Relaxed structures from a DFT study of NH3 adsorbed on Ni/Si-terminated NiSi(010) (axes b < a < c)

They can include metastable forms and reference structures, such as a clean host or a free molecule. Learned potentials proposed many of the starting structures, and made any amorphous part.

A slab (H3NNi40Si40), relaxed in rev-vdW-DF2 with the first 32 atoms held:
84
Lattice="11.2008 0 0 -5.6004 10.3126 0 0 0 22.5" pbc="T T F"
Ni 1.742 0.04 6
Ni 7.342 0.04 6
Si -0.473 0.931 6
Si 5.128 0.931 6
Ni 1.058 2.618 6
Ni 6.659 2.618 6
Si 3.273 3.509 6
Si 8.873 3.509 6
Ni 1.742 5.196 6
Ni 7.343 5.196 6
Si -0.473 6.087 6
Si 5.128 6.087 6
Ni 1.058 7.774 6
Ni 6.659 7.774 6
Si -2.328 8.666 6
Si 3.273 8.666 6
Si 2.328 1.647 7.682
Si 7.928 1.647 7.682
Ni -1.058 2.538 7.682
Ni 4.542 2.538 7.682
Si 0.473 4.225 7.682
Si 6.073 4.225 7.682
Ni -1.742 5.117 7.682
Ni 3.858 5.117 7.682
Si -3.273 6.803 7.682
Si 2.328 6.803 7.682
Ni -1.058 7.695 7.682
Ni 4.542 7.695 7.682
Si 0.473 9.382 7.682
Si 6.073 9.382 7.682
Ni -1.742 10.273 7.682
Ni 3.858 10.273 7.682
Ni 1.754 0.045 9.346
Ni 7.346 0.051 9.344
Si -0.453 0.933 9.339
Si 5.136 0.938 9.339
Ni 1.049 2.631 9.349
Ni 6.656 2.629 9.348
Si 3.254 3.515 9.347
Si 5.151 6.098 9.342
Si 3.272 8.681 9.344
Si 8.867 3.521 9.355
Ni 1.727 5.207 9.399
Ni 7.353 5.208 9.373
Si -0.485 6.105 9.365
Ni 1.052 7.786 9.372
Ni 6.671 7.787 9.359
Si -2.323 8.656 9.367
Si 2.32 1.636 11.034
Si 7.926 1.629 11.034
Ni -1.085 2.527 11.016
Ni 4.509 2.522 11.012
Si 6.039 4.198 11.023
Ni 3.882 5.122 11.004
Si 2.399 6.839 11.013
Ni 4.562 7.719 11.005
Si 0.45 9.396 11.021
Si 6.093 9.392 11.044
Ni -1.737 10.281 11.007
Ni 3.891 10.287 11.01
Si 0.436 4.193 11.054
Ni -1.725 5.129 11.071
Si -3.27 6.81 11.075
Ni -1.089 7.708 11.106
Ni 1.78 5.243 12.492
Ni 1.129 7.851 12.537
Ni 1.721 0.103 12.609
Ni 7.336 0.057 12.57
Ni 1.06 2.649 12.59
Ni 6.615 2.616 12.563
Si 8.733 3.448 12.637
Ni 7.305 5.199 12.553
Si -0.309 6.118 12.624
Si 5.21 6.079 12.643
Ni 6.663 7.827 12.613
Si -0.419 0.923 12.684
Si 5.177 0.873 12.686
Si 3.193 3.486 12.651
Si -2.407 8.717 12.716
Si 3.26 8.675 12.685
N -1.099 5.944 14.419
H -2.058 6.339 14.416
H -1.17 4.95 14.687
H -0.527 6.448 15.109

A slab (H3NNi40Si40), relaxed in rev-vdW-DF2 with the first 32 atoms held:
84
Lattice="11.2008 0 0 -5.6004 10.3126 0 0 0 22.5" pbc="T T F"
Ni 1.742 0.04 6
Ni 7.342 0.04 6
Si -0.473 0.931 6
Si 5.128 0.931 6
Ni 1.058 2.618 6
Ni 6.659 2.618 6
Si 3.273 3.509 6
Si 8.873 3.509 6
Ni 1.742 5.196 6
Ni 7.343 5.196 6
Si -0.473 6.087 6
Si 5.128 6.087 6
Ni 1.058 7.774 6
Ni 6.659 7.774 6
Si -2.328 8.666 6
Si 3.273 8.666 6
Si 2.328 1.647 7.682
Si 7.928 1.647 7.682
Ni -1.058 2.538 7.682
Ni 4.542 2.538 7.682
Si 0.473 4.225 7.682
Si 6.073 4.225 7.682
Ni -1.742 5.117 7.682
Ni 3.858 5.117 7.682
Si -3.273 6.803 7.682
Si 2.328 6.803 7.682
Ni -1.058 7.695 7.682
Ni 4.542 7.695 7.682
Si 0.473 9.382 7.682
Si 6.073 9.382 7.682
Ni -1.742 10.273 7.682
Ni 3.858 10.273 7.682
Si 5.141 0.934 9.343
Si -0.464 0.953 9.348
Ni 1.052 2.634 9.345
Ni 6.662 2.63 9.345
Si 3.246 3.508 9.338
Si 5.155 6.101 9.331
Si 3.261 8.675 9.344
Ni 1.74 0.064 9.376
Ni 7.342 0.051 9.359
Si 8.877 3.511 9.358
Ni 1.737 5.199 9.374
Ni 7.358 5.202 9.353
Si -0.462 6.076 9.357
Ni 1.049 7.785 9.351
Ni 6.664 7.79 9.358
Si -2.337 8.678 9.352
Ni 4.525 2.546 10.979
Si 6.067 4.216 11.022
Ni -1.709 5.1 11.048
Ni 3.882 5.135 10.974
Si -3.251 6.777 11.045
Si 2.343 6.818 11.021
Ni -1.068 7.692 11.018
Ni 4.523 7.704 11.018
Si 0.45 9.38 11.036
Si 6.065 9.365 11.032
Ni -1.74 10.301 11.02
Ni 3.87 10.292 11.007
Si 2.304 1.698 11.099
Si 7.913 1.653 11.051
Ni -1.082 2.536 11.061
Si 0.505 4.143 11.096
Ni 1.796 5.239 12.549
Ni 1.752 0.051 12.567
Ni 7.325 0.074 12.577
Si -0.356 0.903 12.617
Ni 6.614 2.658 12.59
Ni 7.313 5.222 12.582
Si -0.355 6.075 12.637
Ni 1.071 7.818 12.574
Ni 6.657 7.792 12.568
Si 5.184 0.91 12.66
Si 3.309 3.529 12.666
Si 8.75 3.478 12.696
Si 5.182 6.062 12.652
Si -2.405 8.629 12.65
Si 3.2 8.661 12.663
Ni 1.153 2.664 12.819
N 0.572 3.085 14.769
H -0.412 3.385 14.795
H 1.134 3.847 15.161
H 0.666 2.271 15.384
